Relaxed crystal structures

Pt2GaSe5F (Pmmn), relaxed in r2SCAN+rVV10:
{"group": "Pmmn", "origin": 2, "cell": {"a": 3.737, "b": 16.083, "c": 6.445}, "sites": [["Pt", "4e", 0.25, 0.0038, 0.246], ["Ga", "2a", 0.25, 0.25, 0.6059], ["Se", "2b", 0.25, 0.75, 0.6158], ["Se", "4e", 0.25, 0.0779, 0.5935], ["Se", "4e", 0.25, 0.5829, 0.925], ["F", "2a", 0.25, 0.25, 0.8802]]}

Pt2GaSe5F (P-3m1), relaxed in r2SCAN+rVV10:
{"group": "P-3m1", "cell": {"a": 3.738, "c": 32.209}, "sites": [["F", "2d", "1/3", "2/3", 0.0285], ["Ga", "2d", "1/3", "2/3", 0.0819], ["Se", "2d", "2/3", "1/3", 0.116], ["Se", "2d", "1/3", "2/3", 0.2149], ["Pt", "2c", 0, 0, 0.2553], ["Se", "2d", "2/3", "1/3", 0.2953], ["Se", "2d", "1/3", "2/3", 0.3785], ["Pt", "2c", 0, 0, 0.4187], ["Se", "2d", "2/3", "1/3", 0.4589]]}

Pt2GaSe5F (Pm), relaxed in r2SCAN+rVV10:
{"group": "Pm", "cell": {"a": 6.342, "b": 3.723, "c": 16.845, "beta": 93.26}, "sites": [["Ga", "1a", 0.115, 0, 0.0333], ["Se", "1a", 0.4895, 0, 0.0772], ["F", "1a", -0.0324, 0, 0.1197], ["Ga", "1b", 0.6114, 0.5, 0.9981], ["Se", "1b", 0.9716, 0.5, 0.9538], ["F", "1b", 0.4477, 0.5, 0.9094], ["Se", "1a", 0.2755, 0, 0.275], ["Se", "1b", 0.775, 0.5, 0.2738], ["Pt", "1a", -0.0484, 0, 0.353], ["Pt", "1b", 0.4529, 0.5, 0.3536], ["Se", "1a", 0.6293, 0, 0.4314], ["Se", "1b", 0.1282, 0.5, 0.4312], ["Se", "1a", 0.3151, 0, 0.5974], ["Se", "1b", 0.8133, 0.5, 0.5969], ["Pt", "1a", -0.0097, 0, 0.6746], ["Pt", "1b", 0.4912, 0.5, 0.6757], ["Se", "1a", 0.6685, 0, 0.7548], ["Se", "1b", 0.1669, 0.5, 0.7533]]}

Pt2GaSe5F (P21/m), relaxed in r2SCAN+rVV10:
{"group": "P2_1/m", "cell": {"a": 17.951, "b": 3.719, "c": 5.748, "beta": 85.73}, "sites": [["Ga", "2e", 0.9279, 0.25, -0.1244], ["F", "2e", 0.9703, 0.75, 0.1335], ["Pt", "2e", 0.7672, 0.75, -0.0705], ["Pt", "2e", 0.5892, 0.25, -0.0229], ["Se", "2e", 0.8215, 0.25, 0.1597], ["Se", "2e", 0.8846, 0.75, 0.6489], ["Se", "2e", 0.6494, 0.75, 0.1888], ["Se", "2e", 0.7073, 0.25, 0.7155], ["Se", "2e", 0.5295, 0.75, 0.7622]]}

Pt2GaSe5F (C2/m), relaxed in r2SCAN+rVV10:
{"group": "C2/m", "cell": {"a": 37.16, "b": 3.752, "c": 5.483, "beta": 88.43}, "sites": [["Ga", "4i", 0.9592, 0, 0.9453], ["F", "4i", 0.9913, 0, 0.2108], ["Pt", "4i", 0.8792, 0.5, -0.0309], ["Pt", "4i", 0.7931, 0, -0.0096], ["Se", "4i", 0.9045, 0, 0.2179], ["Se", "4i", 0.9379, 0.5, 0.7141], ["Se", "4i", 0.8221, 0.5, 0.2176], ["Se", "4i", 0.8504, 0, 0.7372], ["Se", "4i", 0.7645, 0.5, 0.7578]]}

Pt2GaSe5F (Pmm2), relaxed in r2SCAN+rVV10:
{"group": "Pmm2", "cell": {"a": 46.793, "b": 3.762, "c": 5.355}, "sites": [["Ga", "1a", 0, 0, 0.477], ["F", "1b", 0, 0.5, 0.4584], ["F", "2e", 0.0291, 0, 0.2239], ["F", "2e", 0.0271, 0, 0.7318], ["Ga", "2e", 0.0587, 0, 0.9817], ["Pt", "2f", 0.123, 0.5, 0.026], ["Pt", "2e", 0.1915, 0, 0.041], ["Pt", "2f", 0.2601, 0.5, 0.0487], ["Pt", "2e", 0.3287, 0, 0.0531], ["Pt", "2f", 0.3972, 0.5, 0.0575], ["Se", "2e", 0.1012, 0, 0.2745], ["Se", "2f", 0.1681, 0.5, 0.2768], ["Se", "2e", 0.2371, 0, 0.2895], ["Se", "2f", 0.3058, 0.5, 0.2944], ["Se", "2e", 0.3744, 0, 0.2993], ["Se", "2f", 0.4452, 0.5, 0.3028], ["Se", "2f", 0.0785, 0.5, 0.7626], ["Se", "2e", 0.1464, 0, 0.7884], ["Se", "2f", 0.2146, 0.5, 0.8016], ["Se", "2e", 0.2829, 0, 0.807], ["Se", "2f", 0.3517, 0.5, 0.8166], ["Se", "2e", 0.4169, 0, 0.7952], ["Ga", "2e", 0.4605, 0, 0.0443], ["Se", "1c", 0.5, 0, 0.7812]]}

Pt2GaSe5F (Pnma), relaxed in r2SCAN+rVV10:
{"group": "Pnma", "cell": {"a": 5.289, "b": 3.777, "c": 36.992}, "sites": [["Ga", "4c", 0.9707, 0.25, 0.2117], ["F", "4c", 0.2526, 0.25, 0.2427], ["Pt", "4c", 0.9871, 0.75, 0.1302], ["Pt", "4c", -0.0027, 0.25, 0.0434], ["Se", "4c", 0.2441, 0.25, 0.1561], ["Se", "4c", 0.7357, 0.75, 0.189], ["Se", "4c", 0.2345, 0.75, 0.0728], ["Se", "4c", 0.7452, 0.25, 0.1009], ["Se", "4c", 0.7536, 0.75, 0.0145]]}

Pt2GaSe5F (Cmc21), relaxed in r2SCAN+rVV10:
{"group": "Cmc2_1", "cell": {"a": 3.758, "b": 148.69, "c": 5.314}, "sites": [["F", "4a", 0, 0.0019, 0.153], ["Ga", "4a", 0, 0.0086, 0.4561], ["F", "4a", 0, 0.5088, 0.4518], ["F", "4a", 0, 0.0191, 0.2475], ["F", "4a", 0, 0.0152, 0.758], ["Ga", "4a", 0, 0.0266, 0.9533], ["Pt", "4a", 0, 0.5469, -0.0299], ["Pt", "4a", 0, 0.0685, -0.0218], ["Pt", "4a", 0, 0.5901, -0.0171], ["Pt", "4a", 0, 0.1118, -0.0113], ["Pt", "4a", 0, 0.6334, -0.0059], ["Pt", "4a", 0, 0.155, -0.0006], ["Pt", "4a", 0, 0.6766, 0.0021], ["Pt", "4a", 0, 0.1982, 0.006], ["Se", "4a", 0, 0.0404, 0.2265], ["Se", "4a", 0, 0.5612, 0.2162], ["Se", "4a", 0, 0.0829, 0.2264], ["Se", "4a", 0, 0.6045, 0.2306], ["Se", "4a", 0, 0.1261, 0.2365], ["Se", "4a", 0, 0.6478, 0.2417], ["Se", "4a", 0, 0.1694, 0.2456], ["Se", "4a", 0, 0.691, 0.2493], ["Se", "4a", 0, 0.2134, 0.252], ["Se", "4a", 0, 0.5323, 0.7192], ["Se", "4a", 0, 0.0542, 0.7278], ["Se", "4a", 0, 0.5757, 0.7357], ["Se", "4a", 0, 0.0974, 0.7408], ["Se", "4a", 0, 0.619, 0.7464], ["Se", "4a", 0, 0.1406, 0.7521], ["Se", "4a", 0, 0.6622, 0.7554], ["Se", "4a", 0, 0.1839, 0.7639], ["Se", "4a", 0, 0.7044, 0.7423], ["Ga", "4a", 0, 0.7182, 0.9921], ["Se", "4a", 0, 0.7301, 0.7082], ["Ga", "4a", 0, 0.7429, 0.9615], ["Se", "4a", 0, 0.2426, 0.2528]]}

Pt2GaSe5F (Cm), relaxed in r2SCAN+rVV10:
{"group": "Cm", "cell": {"a": 148.157, "b": 3.758, "c": 5.325, "beta": 90.51}, "sites": [["F", "2a", 0.9812, 0, 0.77], ["F", "2a", 0.9872, 0, 0.1865], ["Ga", "2a", 0.9937, 0, 0.891], ["F", "2a", 0.4936, 0, 0.8735], ["F", "2a", 0.9995, 0, 0.5798], ["F", "2a", 0.0044, 0, 0.0851], ["Ga", "2a", 0.0105, 0, 0.3973], ["F", "2a", 0.5106, 0, 0.3958], ["F", "2a", 0.0211, 0, 0.1962], ["F", "2a", 0.017, 0, 0.7028], ["Ga", "2a", 0.0284, 0, 0.9], ["Pt", "2a", 0.5488, 0, -0.0807], ["Pt", "2a", 0.0705, 0, -0.0681], ["Pt", "2a", 0.5922, 0, -0.0582], ["Pt", "2a", 0.1139, 0, -0.0476], ["Pt", "2a", 0.6356, 0, -0.0373], ["Pt", "2a", 0.1573, 0, -0.0271], ["Pt", "2a", 0.679, 0, -0.0169], ["Pt", "2a", 0.2007, 0, -0.0067], ["Pt", "2a", 0.7224, 0, 0.0035], ["Pt", "2a", 0.2441, 0, 0.0138], ["Pt", "2a", 0.7658, 0, 0.0242], ["Pt", "2a", 0.2875, 0, 0.0346], ["Pt", "2a", 0.8092, 0, 0.0451], ["Pt", "2a", 0.3309, 0, 0.0555], ["Pt", "2a", 0.8526, 0, 0.0638], ["Pt", "2a", 0.3742, 0, 0.0729], ["Se", "2a", 0.0424, 0, 0.1742], ["Se", "2a", 0.5632, 0, 0.1676], ["Se", "2a", 0.085, 0, 0.1831], ["Se", "2a", 0.6066, 0, 0.1923], ["Se", "2a", 0.1283, 0, 0.203], ["Se", "2a", 0.65, 0, 0.2132], ["Se", "2a", 0.1717, 0, 0.2234], ["Se", "2a", 0.6934, 0, 0.2336], ["Se", "2a", 0.2151, 0, 0.2438], ["Se", "2a", 0.7368, 0, 0.2541], ["Se", "2a", 0.2585, 0, 0.2644], ["Se", "2a", 0.7802, 0, 0.2749], ["Se", "2a", 0.3019, 0, 0.2854], ["Se", "2a", 0.8236, 0, 0.2957], ["Se", "2a", 0.3453, 0, 0.305], ["Se", "2a", 0.867, 0, 0.3141], ["Se", "2a", 0.3894, 0, 0.3223], ["Se", "2a", 0.5342, 0, 0.6667], ["Se", "2a", 0.0561, 0, 0.6787], ["Se", "2a", 0.5778, 0, 0.6915], ["Se", "2a", 0.0995, 0, 0.7017], ["Se", "2a", 0.6211, 0, 0.7121], ["Se", "2a", 0.1428, 0, 0.7224], ["Se", "2a", 0.6645, 0, 0.7326], ["Se", "2a", 0.1862, 0, 0.7428], ["Se", "2a", 0.7079, 0, 0.753], ["Se", "2a", 0.2296, 0, 0.7632], ["Se", "2a", 0.7513, 0, 0.7735], ["Se", "2a", 0.273, 0, 0.784], ["Se", "2a", 0.7947, 0, 0.7944], ["Se", "2a", 0.3164, 0, 0.8052], ["Se", "2a", 0.8381, 0, 0.8137], ["Se", "2a", 0.3598, 0, 0.8278], ["Se", "2a", 0.8804, 0, 0.811], ["Ga", "2a", 0.8943, 0, 1.0639], ["Se", "2a", 0.9062, 0, 0.7838], ["Ga", "2a", 0.919, 0, 1.0397], ["Se", "2a", 0.4189, 0, 0.3305], ["Ga", "2a", 0.4335, 0, 0.5449], ["Se", "2a", 0.9336, 0, 0.8343], ["Se", "2a", 0.446, 0, 0.2825], ["Ga", "2a", 0.4585, 0, 0.5497], ["Se", "2a", 0.9592, 0, 0.8384], ["Ga", "2a", 0.9738, 0, 1.0654], ["Se", "2a", 0.4731, 0, 0.3447]]}

Pt2GaSe5F (P-1), relaxed in r2SCAN+rVV10:
{"group": "P-1", "cell": {"a": 3.748, "b": 6.446, "c": 30.633, "alpha": 84.09, "beta": 87.08, "gamma": 89.53}, "sites": [["Pt", "2i", 0.0317, 0.0402, 0.4137], ["Pt", "2i", 0.095, 0.1211, 0.2402], ["Pt", "2i", 0.4046, 0.3793, 0.7594], ["Pt", "2i", 0.4684, 0.4598, 0.5862], ["Ga", "2i", 0.1864, 0.1764, 0.0576], ["Ga", "2i", 0.4073, 0.2768, 0.9417], ["Se", "2i", 0.0156, 0.3535, 0.4563], ["Se", "2i", 0.0476, 0.7269, 0.3711], ["Se", "2i", 0.0796, 0.4337, 0.2828], ["Se", "2i", 0.1027, 0.5134, 0.0904], ["Se", "2i", 0.1123, 0.8065, 0.1977], ["Se", "2i", 0.3306, 0.9756, 0.9006], ["Se", "2i", 0.3896, 0.6911, 0.8025], ["Se", "2i", 0.421, 0.0651, 0.7173], ["Se", "2i", 0.4522, 0.7731, 0.6289], ["Se", "2i", 0.4843, 0.1465, 0.5437], ["F", "2i", 0.2402, 0.9226, 0.0264], ["F", "2i", 0.274, 0.3239, 0.0009]]}
